Relaxed surfaces of ErCu4Ag (F-43m)

Miller indices refer to the conventional cell with roughly a = 7.0 Å. A slab's termination, or an adsorbate's site, needn't be the most stable one. Unless it was free, the lattice is the bulk crystal's, which may come from another functional.

A (111) slab (2 Ag, 8 Cu and 2 Er atoms), relaxed in RPBE with the first 6 atoms held:
12
Lattice="5.1037 0 0 -2.5519 4.42 0 0 0 22.0481" pbc="T T F"
Cu 0 1.448 6.486
Cu -1.297 3.696 6.486
Cu 1.297 3.696 6.486
Ag 2.552 1.473 7.949
Cu 0 2.947 8.46
Er 0 0 8.991
Cu 2.552 0.003 10.559
Cu 1.278 2.209 10.559
Cu 3.825 2.209 10.559
Ag 0 0 12.088
Cu 2.552 1.473 12.605
Er 0 2.947 13.035

A (111) slab (2 Ag, 8 Cu and 2 Er atoms), relaxed in RPBE with the first 6 atoms held:
12
Lattice="5.1037 0 0 -2.5519 4.42 0 0 0 22.0481" pbc="T T F"
Er 0 2.947 6.518
Cu 2.552 1.473 6.941
Ag 0 0 7.461
Cu 2.552 0.01 8.991
Cu 1.285 2.205 8.991
Cu 3.819 2.205 8.991
Er 0 0 10.549
Cu 0 2.947 11.069
Ag 2.552 1.473 11.768
Cu 0 1.452 13.061
Cu -1.295 3.694 13.061
Cu 1.295 3.694 13.061

A (111) slab with H added as an adsorbate (2 Ag, 8 Cu, 2 Er and 1 H atoms), relaxed in RPBE with the first 6 atoms held:
13
Lattice="5.1037 0 0 -2.5519 4.42 0 0 0 22.0481" pbc="T T F"
Cu 0 1.448 6.486
Cu -1.297 3.696 6.486
Cu 1.297 3.696 6.486
Ag 2.552 1.473 7.949
Cu 0 2.947 8.46
Er 0 0 8.991
Cu 1.29 2.202 10.527
Cu 2.543 0.007 10.574
Cu 3.818 2.214 10.574
Ag -2.551 4.419 11.966
Cu 2.548 1.475 12.627
Er 0.075 2.904 13.009
H 1.906 1.846 14.052

A (111) slab with H added as an adsorbate (2 Ag, 8 Cu, 2 Er and 1 H atoms), relaxed in RPBE with the first 6 atoms held:
13
Lattice="5.1037 0 0 -2.5519 4.42 0 0 0 22.0481" pbc="T T F"
Cu 0 1.448 6.486
Cu -1.297 3.696 6.486
Cu 1.297 3.696 6.486
Ag 2.552 1.473 7.949
Cu 0 2.947 8.46
Er 0 0 8.991
Cu 2.542 0.011 10.546
Cu 1.281 2.196 10.546
Cu 3.826 2.209 10.592
Ag 2.543 4.415 11.981
Cu 2.56 1.478 12.62
Er 0.04 2.97 13.019
H 1.981 1.144 14.059

A (111) slab with H added as an adsorbate (2 Ag, 8 Cu, 2 Er and 1 H atoms), relaxed in RPBE with the first 6 atoms held:
13
Lattice="5.1037 0 0 -2.5519 4.42 0 0 0 22.0481" pbc="T T F"
Cu 0 1.448 6.486
Cu -1.297 3.696 6.486
Cu 1.297 3.696 6.486
Ag 2.552 1.473 7.949
Cu 0 2.947 8.46
Er 0 0 8.991
Cu 2.552 0.009 10.559
Cu 1.284 2.205 10.559
Cu 3.82 2.205 10.559
Ag 0 0 11.968
Cu 2.552 1.473 12.616
Er 0 2.947 13.004
H 2.552 1.473 14.179

A (111) slab with N added as an adsorbate (2 Ag, 8 Cu, 2 Er and 1 N atoms), relaxed in RPBE with the first 6 atoms held:
13
Lattice="5.1037 0 0 -2.5519 4.42 0 0 0 22.0481" pbc="T T F"
Cu 0 1.448 6.486
Cu -1.297 3.696 6.486
Cu 1.297 3.696 6.486
Ag 2.552 1.473 7.949
Cu 0 2.947 8.46
Er 0 0 8.991
Cu 2.609 0.015 10.534
Cu -1.245 2.214 10.605
Cu 1.292 2.249 10.553
Ag 2.506 4.338 12.056
Cu 2.563 1.46 12.596
Er -0.074 2.915 13.278
N 1.493 0.397 13.676

A (111) slab with N added as an adsorbate (2 Ag, 8 Cu, 2 Er and 1 N atoms), relaxed in RPBE with the first 6 atoms held:
13
Lattice="5.1037 0 0 -2.5519 4.42 0 0 0 22.0481" pbc="T T F"
Cu 0 1.448 6.486
Cu -1.297 3.696 6.486
Cu 1.297 3.696 6.486
Ag 2.552 1.473 7.949
Cu 0 2.947 8.46
Er 0 0 8.991
Cu 2.606 0.01 10.542
Cu 1.312 2.252 10.542
Cu -1.24 2.231 10.597
Ag 2.464 4.369 12.05
Cu 2.595 1.498 12.585
Er -0.049 2.918 13.254
N 1.273 0.735 13.637

A (111) slab with C added as an adsorbate (2 Ag, 1 C, 8 Cu and 2 Er atoms), relaxed in RPBE with the first 6 atoms held:
13
Lattice="5.1037 0 0 -2.5519 4.42 0 0 0 22.0481" pbc="T T F"
Cu 0 1.448 6.486
Cu -1.297 3.696 6.486
Cu 1.297 3.696 6.486
Ag 2.552 1.473 7.949
Cu 0 2.947 8.46
Er 0 0 8.991
Cu 2.586 0.003 10.555
Cu -1.246 2.228 10.562
Cu 1.295 2.239 10.555
Ag 2.45 4.361 12.052
Cu 2.621 1.513 12.569
Er -0.035 2.927 13.264
C 1.261 0.728 13.546
